Crystal record: Zr8Cr3Pt (C222)

This crystal was modelled from Zr8Fe3Pt (C222; itself a constructed crystal) by replacing Fe by Cr.

How was it computed?
Structure relaxed by PBEsol in the program VASP. Relaxed separately: the machine-learned potential MACE-MPA-0.

Computing times, on virtual CPUs of a shared Intel Xeon server
Method | k-points | One run
PBEsol (VASP) | 7×7×4 | not given
r2SCAN (VASP) | 7×7×4 | not given
MACE-MPA-0 | n/a | under 1 s on 1 CPU
PBEsol+DMFT (w2dynamics) | 8×8×4 | 16 min on 16 CPUs
One run is the wall time to compute the 12-atom cell from scratch, at fixed geometry with those k-points, plus any analysis of its bands, orbitals and charges, which differs between methods. DMFT's k-points and times are for primitive cells, which can have fewer atoms, and one run covers its bands and all the iterations of its loop.

The density of states is a broadened average over interpolated bands, and can be 20% or more from the value at the Fermi level itself. The spins were started parallel, and another order may lie lower.

Where are the atoms?
The crystal is orthorhombic (C222). Its primitive cell in JSON:
{"lattice_angstrom": [[0.0, -4.579, -2.7147], [0.0, 4.579, -2.7147], [9.1879, 0.0, 0.0]], "species": ["Cr", "Cr", "Cr", "Zr", "Zr", "Zr", "Zr", "Zr", "Zr", "Zr", "Zr", "Pt"], "fractional": [[0.0, 0.0, 0.0], [0.5, 0.5, 0.0], [0.5, 0.5, 0.5], [0.0, 0.5, 0.5857], [0.5, 0.0, 0.4143], [0.0, 0.5, 0.9179], [0.5, 0.0, 0.0821], [0.8267, 0.663, 0.2433], [0.1733, 0.337, 0.2433], [0.663, 0.8267, 0.7567], [0.337, 0.1733, 0.7567], [0.0, 0.0, 0.5]]}

What does the calculation predict?
Property | Method and value
Formation energy (eV/atom) | PBEsol gives −0.063, MACE-MPA-0 gives −0.054
Spin moment per atom (μB) | PBEsol gives 0.09
Volume per atom (Å³) | PBEsol gives 19.04, MACE-MPA-0 gives 19.99
Density of states within 0.4 eV of E_F (states/eV per atom) | PBEsol gives 1.41

It has no band gap in PBEsol, and the states at the Fermi level are mainly Zr d and Cr d. r2SCAN in the program VASP disagrees on the spin moment per atom, giving 0.38 μB. r2SCAN-L in the program VASP has no result, as it failed a test of convergence. Dynamical mean-field theory (PBEsol+DMFT in w2dynamics; U = 4.5 eV and J = 0.7 eV on Cr d) describes the paramagnet at 600 K. Such results depend on U and J. The paramagnet is a metal whose quasiparticles are damped, so its mass enhancement is rough. It has a mass enhancement of 1.3 and unscreened d moments of up to 1.3 μB.

What is known of its stability?
At 0 K, MACE-MPA-0 finds it unstable, with imaginary vibration at the zone centre (down to 36i cm⁻¹).